Relaxed structures from a DFT study of one N2 molecule in amorphous SiOCN with 11% H (modelled as Si40O40N18C10H14)

They can include metastable forms, forms that only their symmetry keeps from distorting, and reference structures, such as a clean host or a free molecule. Many lattices were held, and may come from another functional. Learned potentials proposed many of the starting structures, and made any amorphous part.

A cell of the film with one added N2 (10 C, 14 H, 20 N, 40 O and 40 Si atoms), relaxed in r2SCAN+rVV10:
124
Lattice="11.6475 0.0188 0.1176 0.0186 11.5256 -0.0268 0.1177 -0.0266 11.4698" pbc="T T T"
O 2.371 11.368 0.006
O 0.141 4.121 0.331
H 6.235 3.094 0.375
Si 7.428 5.044 0.419
N 4.081 5.792 0.379
Si 5.235 7.088 0.608
C 9.303 5.109 0.74
O 11.593 6.922 0.733
O 7.439 9.303 0.725
Si 8.045 7.809 0.76
O 0.068 0.777 0.875
Si 10.334 3.565 0.941
Si 8.099 10.792 0.943
N 6.844 6.572 1.016
H 3.686 8.882 0.999
N 6.592 3.678 1.141
Si 11.224 10.791 1.267
C 4.411 8.38 1.648
Si 3.407 5.133 1.834
O 1.792 5.267 1.813
N 9.626 10.485 1.823
H 5.122 9.153 1.946
Si 0.71 6.494 2.035
O 7.185 0.063 2.061
O 4.009 3.654 2.136
N 9.05 7.662 2.126
O 0.677 10.256 2.189
Si 9.383 5.995 2.392
Si 5.587 3.349 2.528
H 11.309 2.206 2.749
C 10.578 3.023 2.766
N 1.682 7.77 2.804
Si 9.505 9.118 2.902
Si 3.441 7.679 3.047
N 2.286 1.348 3.086
O 5.647 1.817 3.078
H 9.641 2.583 3.144
O 3.852 6.091 3.063
O 8.289 5.172 3.279
C 10.966 5.998 3.27
Si 6.388 0.394 3.44
Si 0.83 9.17 3.361
O 5.346 10.674 3.664
O 5.924 4.358 3.763
N 10.867 8.786 3.894
O 8.253 9.322 3.926
Si 11.086 4.343 4.052
N 2.589 1.461 4.15
H 1.8 4.034 4.347
Si 7.036 5.391 4.28
O 6.687 6.993 4.287
Si 10.665 7.245 4.641
N 3.887 8.339 4.559
O 1.572 9.947 4.563
H 8.478 0.347 4.716
N 0.935 4.293 4.813
Si 7.707 8.14 4.92
Si 4.937 9.691 4.912
C 7.437 0.56 4.998
H 7.413 1.608 5.333
O 10.061 4.474 5.349
N 9.108 7.125 5.43
O 0.176 6.915 5.602
O 7.512 4.997 5.802
O 2.629 6.124 5.837
Si 1.1 5.603 5.924
C 6.564 9.236 5.927
Si 3.352 7.552 6.043
Si 2.231 10.169 6.008
N 3.915 10.576 5.994
Si 9.045 5.467 6.152
Si 7.067 11.037 6.487
O 4.736 7.213 6.783
O 1.373 11.362 6.758
N 2.337 8.663 6.92
O 5.77 0.214 7.328
Si 5.944 8.173 7.29
H 3.607 2.016 7.392
O 0.661 5.223 7.431
Si 4.541 10.726 7.602
O 8.186 11.063 7.659
N 9.532 5.252 7.784
H 2.24 3.038 7.878
C 2.817 2.144 8.147
O 6.862 7.061 8.105
Si 1.796 0.567 8.219
N 5.302 9.332 8.347
H 8.916 5.727 8.448
Si 11.063 4.986 8.554
Si 2.308 9.117 8.58
C 3.087 10.85 8.743
O 9.516 1.433 8.879
O 0.753 9.235 8.98
O 4.676 5.766 9.082
Si 8.863 11.456 9.075
O 9.986 10.289 9.191
N 11.556 3.49 9.324
Si 6.19 6.337 9.421
C 0.433 0.585 9.555
H 7.292 4.296 9.602
O 3.19 8.229 9.641
Si 10.76 2.013 9.751
O 11.052 6.035 9.811
Si 4.75 8.782 9.85
Si 11.47 10.375 9.792
Si 3.5 2.334 9.883
O 2.209 4.962 10.079
O 4.425 3.588 10.248
N 7.166 5.134 10.171
Si 3.835 5.103 10.304
O 4.454 1.099 10.363
Si 3.716 11.195 10.427
Si 1.119 3.804 10.47
N 5.76 7.615 10.49
H 6.913 11.246 10.591
C 7.933 0.07 10.754
H 7.849 1.148 10.941
N 2.07 2.426 10.889
O 4.75 10.055 10.879
O 9.231 7.522 10.994
Si 1.307 0.917 11.166
O 10.107 2.364 11.267
Si 10.426 6.397 11.259
O 11.455 9.951 11.351

A cell of the film with one added N2 (10 C, 14 H, 20 N, 40 O and 40 Si atoms), relaxed in r2SCAN+rVV10:
124
Lattice="11.6475 0.0188 0.1176 0.0186 11.5256 -0.0268 0.1177 -0.0266 11.4698" pbc="T T T"
O 2.363 11.363 0.009
O 0.143 4.134 0.328
H 6.231 3.096 0.379
Si 7.428 5.043 0.425
N 4.082 5.789 0.385
Si 5.235 7.085 0.613
C 9.304 5.114 0.741
O 11.591 6.93 0.73
O 7.434 9.302 0.727
Si 8.044 7.81 0.763
O 0.073 0.779 0.883
Si 10.338 3.574 0.94
Si 8.091 10.791 0.945
N 6.845 6.572 1.019
H 3.689 8.881 1.008
N 6.584 3.68 1.146
Si 11.214 10.796 1.269
C 4.413 8.375 1.654
Si 3.402 5.133 1.839
O 1.789 5.276 1.81
N 9.618 10.49 1.828
Si 0.709 6.504 2.033
H 5.126 9.147 1.954
O 7.17 0.064 2.056
O 3.995 3.651 2.143
N 9.049 7.667 2.128
O 0.672 10.25 2.179
Si 9.382 6 2.393
Si 5.575 3.347 2.531
H 11.328 2.223 2.744
C 10.589 3.033 2.76
N 1.682 7.775 2.807
Si 9.504 9.124 2.907
O 5.629 1.814 3.076
H 9.658 2.581 3.139
O 3.847 6.089 3.069
Si 3.44 7.677 3.053
O 8.288 5.175 3.277
C 10.967 6.009 3.268
Si 6.368 0.39 3.434
Si 0.83 9.178 3.362
O 5.339 10.659 3.656
O 5.922 4.356 3.764
N 10.868 8.793 3.9
O 8.252 9.323 3.931
Si 11.092 4.354 4.044
H 1.804 4.02 4.345
Si 7.035 5.389 4.28
O 6.687 6.992 4.294
Si 10.667 7.25 4.643
N 3.887 8.335 4.565
O 1.579 9.961 4.558
H 8.445 0.319 4.692
N 0.941 4.298 4.804
Si 7.708 8.14 4.925
Si 4.94 9.686 4.913
C 7.414 0.555 4.989
H 7.416 1.606 5.315
O 10.066 4.484 5.34
N 10.688 1.079 5.405
N 9.11 7.127 5.434
O 0.181 6.915 5.601
O 7.516 4.994 5.8
O 2.634 6.12 5.846
Si 1.104 5.601 5.922
C 6.565 9.235 5.932
Si 3.354 7.549 6.049
Si 2.243 10.167 6.003
N 3.925 10.577 5.996
Si 9.047 5.468 6.15
N 10.97 1.722 6.268
Si 7.061 11.042 6.486
O 4.736 7.214 6.794
O 1.397 11.359 6.764
N 2.338 8.664 6.919
O 5.771 0.215 7.341
Si 5.947 8.173 7.296
H 3.624 2.016 7.412
O 0.66 5.219 7.428
Si 4.544 10.724 7.609
O 8.191 11.083 7.647
N 9.532 5.243 7.781
H 2.252 3.038 7.89
O 6.865 7.059 8.109
Si 1.806 0.567 8.226
C 2.828 2.143 8.16
H 8.912 5.708 8.448
N 5.307 9.332 8.354
Si 11.064 4.983 8.553
Si 2.307 9.116 8.58
C 3.091 10.846 8.75
O 9.505 1.44 8.896
O 0.752 9.237 8.985
O 4.682 5.751 9.085
Si 8.858 11.46 9.073
O 9.986 10.296 9.172
N 11.56 3.492 9.327
Si 6.192 6.331 9.424
C 0.431 0.588 9.553
H 7.292 4.29 9.609
O 3.189 8.221 9.635
Si 10.761 2.018 9.752
O 11.049 6.036 9.807
Si 11.465 10.38 9.787
Si 3.504 2.329 9.9
Si 4.747 8.776 9.852
O 2.217 4.956 10.078
N 7.17 5.131 10.175
O 4.43 3.58 10.269
Si 3.84 5.096 10.311
O 4.452 1.091 10.381
Si 3.713 11.187 10.436
Si 1.121 3.805 10.47
N 5.755 7.608 10.492
H 6.908 11.233 10.589
C 7.926 0.062 10.752
H 7.835 1.141 10.937
N 2.067 2.423 10.897
O 4.741 10.042 10.889
O 9.229 7.525 10.995
Si 1.302 0.915 11.165
O 10.115 2.368 11.271
Si 10.425 6.4 11.257
O 11.431 9.963 11.347

A cell of the film with one added N2 (10 C, 14 H, 20 N, 40 O and 40 Si atoms), relaxed in r2SCAN+rVV10:
124
Lattice="11.6475 0.0188 0.1176 0.0186 11.5256 -0.0268 0.1177 -0.0266 11.4698" pbc="T T T"
O 0.109 4.131 0.304
H 6.202 3.109 0.351
Si 7.397 5.056 0.403
N 4.053 5.795 0.358
Si 5.204 7.094 0.587
C 9.274 5.119 0.715
O 11.562 6.931 0.704
Si 8.014 7.819 0.737
O 7.41 9.314 0.699
O 0.045 0.787 0.854
Si 10.303 3.574 0.915
Si 8.068 10.804 0.917
N 6.813 6.584 0.999
H 3.659 8.895 0.978
N 6.556 3.689 1.121
Si 11.193 10.802 1.241
C 4.381 8.387 1.625
Si 3.375 5.136 1.812
O 1.761 5.275 1.784
N 9.595 10.499 1.798
H 5.096 9.156 1.926
O 7.151 0.075 2.033
Si 0.681 6.503 2.006
O 3.971 3.655 2.119
N 9.023 7.674 2.1
O 0.65 10.262 2.155
Si 9.357 6.007 2.364
Si 5.551 3.355 2.508
H 11.29 2.222 2.724
C 10.551 3.032 2.739
N 1.653 7.778 2.775
Si 9.477 9.131 2.875
O 3.82 6.097 3.039
Si 3.411 7.684 3.022
O 5.617 1.825 3.063
H 9.619 2.583 3.119
O 8.261 5.182 3.246
C 10.939 6.008 3.243
Si 0.803 9.18 3.33
Si 6.356 0.4 3.414
O 5.32 10.674 3.636
O 5.895 4.37 3.737
N 10.841 8.798 3.865
O 8.226 9.336 3.9
Si 11.057 4.352 4.024
Si 7.007 5.408 4.243
O 6.66 7.009 4.248
H 1.767 4.007 4.333
N 3.856 8.343 4.534
O 1.546 9.958 4.53
Si 10.64 7.256 4.611
H 8.446 0.326 4.685
N 0.904 4.295 4.786
Si 7.679 8.152 4.89
Si 4.905 9.696 4.884
C 7.41 0.556 4.971
H 7.406 1.606 5.299
O 10.031 4.487 5.319
N 9.083 7.142 5.401
O 0.148 6.918 5.573
O 7.488 5.027 5.764
O 2.6 6.127 5.812
Si 1.071 5.605 5.896
C 6.533 9.238 5.902
Si 3.321 7.555 6.017
Si 2.199 10.176 5.976
N 3.882 10.585 5.963
Si 9.021 5.486 6.12
Si 7.036 11.035 6.46
O 1.341 11.369 6.728
O 4.706 7.212 6.756
N 2.305 8.669 6.891
N 5.76 3.186 7.078
O 5.737 0.203 7.303
Si 5.912 8.173 7.264
H 3.549 2.015 7.358
O 0.63 5.228 7.404
Si 4.504 10.723 7.575
O 8.154 11.073 7.632
N 9.5 5.264 7.754
H 2.19 3.04 7.854
N 6.491 3.048 7.904
C 2.77 2.147 8.121
O 6.831 7.064 8.082
Si 1.757 0.568 8.193
N 5.264 9.329 8.319
H 8.884 5.739 8.418
Si 11.03 4.995 8.526
Si 2.272 9.12 8.553
C 3.05 10.852 8.714
O 9.485 1.44 8.851
O 0.716 9.241 8.953
Si 8.829 11.467 9.048
O 4.649 5.768 9.061
O 9.949 10.296 9.162
N 11.522 3.499 9.298
Si 6.163 6.343 9.403
C 0.396 0.59 9.527
H 7.287 4.315 9.588
O 3.152 8.231 9.614
Si 10.726 2.022 9.724
O 11.02 6.044 9.783
Si 4.713 8.784 9.824
Si 11.433 10.381 9.764
Si 3.463 2.34 9.855
O 2.178 4.971 10.055
O 4.386 3.592 10.225
N 7.144 5.151 10.157
O 4.419 1.104 10.328
Si 3.803 5.109 10.282
Si 1.085 3.814 10.443
Si 3.682 11.2 10.397
N 5.725 7.621 10.468
H 6.88 11.253 10.565
C 7.9 0.08 10.727
H 7.812 1.159 10.911
N 2.034 2.433 10.861
O 4.713 10.059 10.851
O 9.199 7.531 10.969
Si 1.272 0.923 11.134
O 10.077 2.371 11.242
Si 10.394 6.406 11.232
O 11.417 9.962 11.324
O 2.457 11.351 11.447

A cell of the film with one added N2 (10 C, 14 H, 20 N, 40 O and 40 Si atoms), relaxed in r2SCAN+rVV10:
124
Lattice="11.6475 0.0188 0.1176 0.0186 11.5256 -0.0268 0.1177 -0.0266 11.4698" pbc="T T T"
O 0.18 4.115 0.32
H 6.273 3.092 0.368
Si 7.469 5.038 0.419
N 4.124 5.778 0.375
Si 5.276 7.077 0.604
C 9.346 5.102 0.731
O 11.634 6.914 0.721
O 7.482 9.297 0.717
Si 8.086 7.802 0.753
O 0.117 0.771 0.872
Si 10.375 3.557 0.932
Si 8.139 10.787 0.934
N 6.885 6.567 1.015
H 3.731 8.878 0.996
N 6.627 3.672 1.137
Si 11.265 10.785 1.259
C 4.453 8.37 1.642
Si 3.447 5.12 1.829
O 1.833 5.259 1.801
N 9.667 10.482 1.815
H 5.169 9.139 1.944
Si 0.752 6.486 2.023
O 7.223 0.057 2.051
O 4.042 3.638 2.135
N 9.094 7.657 2.117
O 0.723 10.247 2.174
Si 9.429 5.99 2.381
Si 5.622 3.338 2.524
H 11.364 2.205 2.74
C 10.624 3.015 2.756
N 1.725 7.762 2.792
Si 9.549 9.114 2.892
Si 3.482 7.668 3.039
O 5.689 1.808 3.079
H 9.692 2.565 3.136
O 3.891 6.08 3.057
O 8.332 5.165 3.262
C 11.011 5.991 3.259
Si 0.875 9.164 3.347
Si 6.427 0.383 3.432
O 5.391 10.658 3.654
O 5.966 4.354 3.753
N 10.913 8.781 3.882
O 8.298 9.32 3.917
Si 11.129 4.335 4.04
H 1.839 3.99 4.35
Si 7.078 5.392 4.259
O 6.732 6.993 4.264
O 1.617 9.941 4.549
Si 10.712 7.24 4.628
N 3.927 8.327 4.551
H 8.518 0.312 4.704
N 0.976 4.279 4.803
Si 7.751 8.135 4.907
Si 4.976 9.679 4.902
C 7.48 0.54 4.989
H 7.476 1.59 5.318
O 10.103 4.47 5.336
N 9.155 7.125 5.417
O 0.22 6.902 5.59
O 7.56 5.01 5.78
O 2.672 6.11 5.83
Si 1.143 5.588 5.913
C 6.605 9.221 5.919
Si 3.393 7.538 6.034
Si 2.27 10.159 5.995
N 3.953 10.568 5.981
Si 9.092 5.47 6.136
Si 7.107 11.018 6.479
O 1.412 11.352 6.746
O 4.778 7.195 6.773
N 2.377 8.652 6.909
N 5.775 3.206 7.066
O 5.808 0.187 7.321
Si 5.984 8.156 7.281
H 3.62 1.993 7.377
O 0.702 5.212 7.421
Si 4.575 10.706 7.592
O 8.225 11.054 7.65
N 9.572 5.248 7.77
H 2.263 3.022 7.87
N 6.512 3.061 7.886
C 2.842 2.129 8.139
O 6.903 7.047 8.099
Si 1.828 0.55 8.211
N 5.335 9.312 8.336
H 8.956 5.722 8.434
Si 11.102 4.978 8.543
Si 2.344 9.103 8.571
C 3.122 10.835 8.732
O 9.556 1.423 8.869
O 0.787 9.224 8.97
O 4.721 5.752 9.078
Si 8.9 11.449 9.067
O 10.02 10.279 9.183
N 11.594 3.482 9.315
Si 6.234 6.326 9.42
C 0.467 0.573 9.546
H 7.353 4.295 9.605
O 3.224 8.214 9.633
Si 10.798 2.005 9.742
O 11.091 6.027 9.8
Si 4.785 8.767 9.842
Si 11.505 10.364 9.783
Si 3.534 2.323 9.873
O 2.249 4.953 10.071
O 4.458 3.575 10.244
N 7.215 5.132 10.173
O 4.491 1.087 10.345
Si 3.875 5.092 10.3
Si 3.754 11.183 10.415
Si 1.157 3.797 10.459
N 5.797 7.604 10.485
H 6.951 11.238 10.584
C 7.971 0.064 10.745
H 7.884 1.143 10.93
N 2.105 2.416 10.878
O 4.786 10.042 10.868
O 9.27 7.514 10.986
Si 1.344 0.906 11.152
Si 10.466 6.389 11.248
O 10.149 2.354 11.259
O 11.492 9.944 11.343
O 2.529 11.335 11.465

A cell of the film with one added N2 (10 C, 14 H, 20 N, 40 O and 40 Si atoms), relaxed in r2SCAN+rVV10:
124
Lattice="11.8071 -0.0246 -0.1788 -0.0242 11.4162 0.0065 -0.1796 0.0069 11.4107" pbc="T T T"
O 10.581 7.381 -0.143
O 5.9 7.72 -0.055
Si 10.048 10.13 -0.097
Si 5.219 6.207 -0.033
C 0.741 0.797 0.051
C 2.253 3.483 0.052
Si 7.712 4.766 0.347
Si 9.021 7.556 0.296
C 3.33 6.58 0.356
Si 10.783 3.932 0.469
H 3.839 10.595 0.546
N 1.544 9.351 0.643
C 4.284 9.607 0.644
O 4.031 1.293 0.769
Si 1.284 2.335 1.106
N 6.114 5.095 1.057
Si 2.96 8.417 1.129
Si 2.648 5.111 1.328
H 5.142 9.661 1.324
C 9.193 4.323 1.382
N 10.851 10.019 1.42
Si 0.693 10.671 1.375
O 11.759 3.08 1.506
H 9.051 3.376 1.921
N 9.185 7.694 1.987
H 9.305 5.114 2.136
Si 3.873 1.661 2.335
O 2.316 2.217 2.399
Si 5.406 4.254 2.422
O 3.869 4.77 2.383
H 0.33 5.402 2.382
H 8.336 7.819 2.536
Si 10.464 8.734 2.508
O 5.15 2.627 2.569
C 1.372 5.533 2.667
O 2.709 8.091 2.701
O 1.276 11.1 2.841
O 0.025 7.942 2.915
Si 1.439 7.267 3.308
O 3.806 0.44 3.394
H 1.577 4.801 3.459
H 8.396 1.767 3.62
N 6.091 7.965 3.554
N 6.389 4.441 3.787
O 9.897 9.259 3.942
H 9.291 3.228 4.032
H 6.728 5.383 3.978
Si 2.346 0.056 4.077
N 5.321 8.449 4.196
C 8.613 2.467 4.442
H 1.675 2.316 4.582
O 10.367 0.265 4.896
O 1.576 7.554 4.912
O 2.55 10.085 4.904
Si 7.062 3.365 4.973
C 1.693 1.407 5.197
Si 10.436 10.094 5.206
H 0.634 1.155 5.335
Si 1.597 9.012 5.64
Si 9.554 1.463 5.675
O 6.025 2.319 5.687
H 8.855 7.581 5.729
O 0.125 9.664 5.71
O 7.528 4.421 6.084
H 0.741 6.333 6.164
N 8.093 7.103 6.202
O 9.489 9.753 6.477
O 10.683 2.251 6.558
O 9.97 5.064 6.623
O 8.496 0.72 6.673
Si 8.422 5.516 6.804
Si 2.336 1.942 6.882
N 0.763 5.685 6.942
N 6.818 9.771 6.945
O 3.897 1.569 7.022
O 2.383 3.566 7.061
O 5.597 7.348 7.138
O 2.071 8.708 7.131
Si 5.45 1.966 7.167
Si 7.051 8.066 7.173
Si 8.318 10.621 7.213
O 3.582 5.899 7.256
Si 2.219 5.087 7.582
Si 11.217 5.17 7.655
O 4.059 10.295 7.761
O 6.067 0.649 7.885
Si 11.511 2.139 7.959
N 1.217 1.329 8.107
O 5.817 3.208 8.139
Si 5.637 10.511 8.051
Si 4.602 6.7 8.255
O 7.994 5.378 8.358
Si 2.873 9.349 8.368
N -0.03 3.762 8.726
O 10.683 6.247 8.777
N 7.583 7.917 8.823
O 8.479 10.512 8.826
O 10.664 1.175 8.958
N 2.102 5.309 9.307
C 3.694 7.993 9.289
N 1.767 10.219 9.398
Si 7.316 6.368 9.452
Si 1.634 0.511 9.63
Si 5.844 3.904 9.592
C 5.525 5.722 9.575
Si 7.622 9.397 9.677
N 5.958 9.916 9.658
O 3.085 1.229 9.834
Si 0.998 4.261 10.122
Si 2.437 6.831 10.075
N 0.883 7.582 10.1
Si 11.312 6.571 10.238
O 11.049 9.801 10.191
Si 0.77 9.245 10.444
O 4.728 3.162 10.491
O 7.219 3.743 10.505
Si 4.866 8.897 10.539
Si 10.638 1.257 10.58
O 10.166 2.779 10.838
Si 3.467 2.327 10.959
N 8.003 6.262 11.017
O 9.478 0.277 11.125
N 8.474 9.155 11.126
N -0.172 5.082 11.168

A cell of the film with one added N2 (10 C, 14 H, 20 N, 40 O and 40 Si atoms), relaxed in r2SCAN+rVV10:
124
Lattice="11.8071 -0.0246 -0.1788 -0.0242 11.4162 0.0065 -0.1796 0.0069 11.4107" pbc="T T T"
O 10.579 7.38 -0.142
O 5.9 7.72 -0.059
Si 10.05 10.132 -0.099
C 2.253 3.482 0.048
Si 5.217 6.207 -0.037
C 0.743 0.797 0.051
Si 7.714 4.769 0.344
Si 9.019 7.56 0.292
C 3.329 6.579 0.353
Si 10.785 3.933 0.469
N 1.546 9.35 0.643
C 4.284 9.604 0.643
H 3.844 10.595 0.554
O 4.033 1.292 0.766
Si 1.286 2.335 1.105
N 6.115 5.098 1.055
Si 2.962 8.415 1.131
Si 2.648 5.109 1.324
H 5.141 9.644 1.325
C 9.195 4.329 1.38
N 10.852 10.022 1.419
Si 0.696 10.671 1.373
O 11.761 3.08 1.506
H 9.053 3.387 1.927
N 9.181 7.703 1.985
H 9.307 5.126 2.128
Si 3.877 1.662 2.332
O 2.319 2.216 2.398
Si 5.407 4.253 2.418
O 3.869 4.762 2.375
H 0.334 5.39 2.397
H 8.333 7.863 2.527
Si 10.473 8.731 2.501
O 5.158 2.625 2.562
C 1.378 5.527 2.672
O 2.716 8.088 2.704
O 1.282 11.095 2.84
O 0.029 7.929 2.888
Si 1.441 7.265 3.304
O 3.812 0.441 3.392
N 6.802 9.828 3.411
H 1.596 4.797 3.463
H 8.438 1.836 3.596
N 6.924 10.915 3.608
N 6.38 4.446 3.789
O 9.922 9.249 3.943
H 6.692 5.394 3.999
Si 2.354 0.051 4.075
H 9.306 3.291 4.09
C 8.628 2.505 4.448
H 1.674 2.307 4.579
O 10.352 0.272 4.876
O 1.555 7.565 4.908
O 2.57 10.078 4.899
Si 7.06 3.373 4.974
C 1.695 1.399 5.197
Si 10.442 10.105 5.2
H 0.637 1.145 5.334
Si 1.599 9.021 5.638
Si 9.551 1.471 5.668
O 6.029 2.319 5.684
H 8.859 7.589 5.735
O 0.138 9.703 5.711
O 7.508 4.433 6.088
H 0.735 6.337 6.164
N 8.092 7.108 6.196
O 9.49 9.762 6.468
O 10.687 2.243 6.555
O 9.963 5.061 6.622
O 8.492 0.725 6.664
Si 8.417 5.521 6.803
Si 2.337 1.941 6.88
N 0.759 5.683 6.939
N 6.815 9.775 6.941
O 3.899 1.572 7.018
O 2.38 3.566 7.056
O 5.591 7.352 7.131
O 2.07 8.711 7.129
Si 5.452 1.968 7.164
Si 7.045 8.069 7.164
Si 8.316 10.626 7.206
O 3.578 5.9 7.253
Si 2.215 5.087 7.579
Si 11.213 5.169 7.653
O 4.057 10.298 7.76
O 6.067 0.652 7.884
Si 11.512 2.137 7.958
N 1.219 1.329 8.107
O 5.818 3.209 8.137
Si 5.636 10.514 8.05
Si 4.6 6.7 8.25
O 7.996 5.383 8.358
Si 2.872 9.35 8.367
N -0.032 3.761 8.723
O 10.681 6.246 8.776
N 7.578 7.92 8.816
O 8.478 10.515 8.819
O 10.667 1.174 8.958
N 2.1 5.309 9.304
C 3.693 7.993 9.287
Si 7.313 6.373 9.448
N 1.768 10.219 9.398
Si 1.636 0.511 9.63
Si 5.844 3.906 9.59
C 5.524 5.723 9.571
Si 7.622 9.4 9.671
N 5.957 9.919 9.657
O 3.088 1.229 9.831
Si 0.997 4.261 10.119
Si 2.436 6.831 10.073
N 0.881 7.582 10.099
Si 11.311 6.571 10.237
O 11.05 9.801 10.19
Si 0.771 9.244 10.444
O 4.73 3.163 10.491
O 7.219 3.745 10.504
Si 4.865 8.897 10.536
Si 10.64 1.257 10.58
O 10.167 2.779 10.838
Si 3.468 2.327 10.956
N 8.001 6.266 11.014
O 9.479 0.278 11.125
N 8.474 9.159 11.121
N -0.172 5.083 11.167

A cell of the film with one added N2 (10 C, 14 H, 20 N, 40 O and 40 Si atoms), relaxed in r2SCAN+rVV10:
124
Lattice="11.8071 -0.0246 -0.1788 -0.0242 11.4162 0.0065 -0.1796 0.0069 11.4107" pbc="T T T"
O 10.581 7.375 -0.131
O 5.9 7.716 -0.052
Si 10.054 10.125 -0.103
Si 5.216 6.204 -0.031
C 0.742 0.795 0.054
C 2.253 3.48 0.056
Si 7.711 4.765 0.349
Si 9.018 7.557 0.296
C 3.328 6.576 0.359
Si 10.782 3.929 0.473
N 1.545 9.348 0.647
H 3.849 10.591 0.571
C 4.284 9.597 0.655
O 4.039 1.296 0.779
Si 1.283 2.332 1.11
N 6.113 5.095 1.062
Si 2.958 8.411 1.137
Si 2.645 5.109 1.331
H 5.136 9.628 1.345
C 9.192 4.324 1.385
N 10.851 10.021 1.418
Si 0.695 10.67 1.377
O 11.757 3.076 1.51
N 7.286 0.556 1.592
H 9.049 3.38 1.929
N 9.173 7.706 1.99
H 9.304 5.119 2.136
N 7.326 10.975 2.089
Si 3.872 1.663 2.344
O 2.313 2.213 2.405
Si 5.403 4.256 2.429
O 3.867 4.77 2.385
H 0.328 5.387 2.398
H 8.323 7.886 2.522
Si 10.466 8.735 2.505
O 5.144 2.631 2.589
C 1.371 5.526 2.676
O 2.707 8.085 2.709
O 1.278 11.093 2.845
O 0.02 7.929 2.897
Si 1.433 7.264 3.31
O 3.808 0.439 3.399
H 1.588 4.797 3.467
H 8.434 1.826 3.612
N 6.382 4.451 3.796
O 9.912 9.259 3.942
H 6.703 5.396 4.002
Si 2.351 0.048 4.081
H 9.303 3.281 4.084
C 8.625 2.501 4.457
H 1.667 2.304 4.587
O 10.354 0.275 4.885
O 1.55 7.56 4.914
O 2.562 10.075 4.904
Si 7.058 3.375 4.981
C 1.693 1.396 5.204
Si 10.437 10.106 5.203
H 0.636 1.138 5.346
Si 1.593 9.017 5.643
Si 9.553 1.472 5.678
O 6.028 2.319 5.689
H 8.862 7.588 5.747
O 0.131 9.695 5.714
O 7.511 4.431 6.097
H 0.736 6.335 6.171
N 8.091 7.106 6.201
O 9.487 9.76 6.471
O 10.69 2.247 6.562
O 9.964 5.062 6.629
O 8.492 0.725 6.671
Si 8.418 5.52 6.81
Si 2.337 1.94 6.885
N 0.759 5.683 6.947
N 6.813 9.773 6.946
O 3.9 1.571 7.026
O 2.379 3.564 7.059
O 5.589 7.348 7.134
O 2.067 8.709 7.134
Si 5.452 1.967 7.169
Si 7.042 8.067 7.167
Si 8.314 10.624 7.208
O 3.577 5.897 7.259
Si 2.215 5.085 7.585
Si 11.213 5.169 7.661
O 4.058 10.295 7.765
O 6.068 0.65 7.89
Si 11.515 2.137 7.964
N 1.222 1.33 8.116
O 5.819 3.208 8.142
Si 5.635 10.513 8.055
Si 4.6 6.698 8.255
O 7.997 5.38 8.365
Si 2.873 9.348 8.371
N -0.031 3.761 8.73
O 10.68 6.245 8.784
N 7.575 7.917 8.819
O 8.477 10.512 8.822
O 10.668 1.173 8.96
N 2.101 5.305 9.31
C 3.694 7.991 9.293
N 1.77 10.217 9.403
Si 7.312 6.37 9.454
Si 1.638 0.509 9.637
Si 5.844 3.904 9.595
C 5.523 5.721 9.576
Si 7.621 9.396 9.672
N 5.957 9.918 9.664
O 3.09 1.223 9.844
Si 0.998 4.259 10.126
Si 2.437 6.828 10.078
N 0.882 7.578 10.105
Si 11.311 6.568 10.245
O 11.053 9.794 10.188
Si 0.774 9.24 10.447
O 4.727 3.162 10.493
O 7.218 3.743 10.507
Si 4.865 8.896 10.544
Si 10.64 1.255 10.582
O 10.164 2.775 10.843
Si 3.47 2.325 10.965
N 7.999 6.262 11.019
O 9.482 0.27 11.118
N 8.478 9.152 11.117
N -0.172 5.078 11.173
